Relaxed crystal structures

EuPb3 (Pm-3m), relaxed in r2SCAN:
{"group": "Pm-3m", "cell": {"a": 4.932}, "sites": [["Eu", "1a", 0, 0, 0], ["Pb", "3c", 0, 0.5, 0.5]]}

Eu3PbO (Pm-3m), relaxed in r2SCAN:
{"group": "Pm-3m", "cell": {"a": 5.032}, "sites": [["Pb", "1a", 0, 0, 0], ["O", "1b", 0.5, 0.5, 0.5], ["Eu", "3c", 0, 0.5, 0.5]]}

Eu3BiN (Pm-3m), relaxed in r2SCAN:
{"group": "Pm-3m", "cell": {"a": 5.057}, "sites": [["Bi", "1a", 0, 0, 0], ["N", "1b", 0.5, 0.5, 0.5], ["Eu", "3c", 0, 0.5, 0.5]]}

Eu3SnO (Pm-3m), relaxed in r2SCAN:
{"group": "Pm-3m", "cell": {"a": 5.006}, "sites": [["Sn", "1a", 0, 0, 0], ["O", "1b", 0.5, 0.5, 0.5], ["Eu", "3c", 0, 0.5, 0.5]]}

Eu3TlO (Pm-3m), relaxed in r2SCAN:
{"group": "Pm-3m", "cell": {"a": 5.036}, "sites": [["Tl", "1a", 0, 0, 0], ["O", "1b", 0.5, 0.5, 0.5], ["Eu", "3c", 0, 0.5, 0.5]]}

EuHg (Pm-3m), relaxed in r2SCAN:
{"group": "Pm-3m", "cell": {"a": 3.859}, "sites": [["Eu", "1a", 0, 0, 0], ["Hg", "1b", 0.5, 0.5, 0.5]]}

Eu3SnN (Pm-3m), relaxed in r2SCAN:
{"group": "Pm-3m", "cell": {"a": 5.024}, "sites": [["Sn", "1a", 0, 0, 0], ["N", "1b", 0.5, 0.5, 0.5], ["Eu", "3c", 0, 0.5, 0.5]]}

Eu3TlC (Pm-3m), relaxed in r2SCAN:
{"group": "Pm-3m", "cell": {"a": 5.148}, "sites": [["Tl", "1a", 0, 0, 0], ["C", "1b", 0.5, 0.5, 0.5], ["Eu", "3c", 0, 0.5, 0.5]]}

LiEuH3 (Pm-3m), relaxed in r2SCAN:
{"group": "Pm-3m", "cell": {"a": 3.72}, "sites": [["Eu", "1a", 0, 0, 0], ["Li", "1b", 0.5, 0.5, 0.5], ["H", "3c", 0, 0.5, 0.5]]}

EuPdH3 (Pm-3m), relaxed in r2SCAN:
{"group": "Pm-3m", "cell": {"a": 3.789}, "sites": [["Eu", "1a", 0, 0, 0], ["Pd", "1b", 0.5, 0.5, 0.5], ["H", "3c", 0, 0.5, 0.5]]}
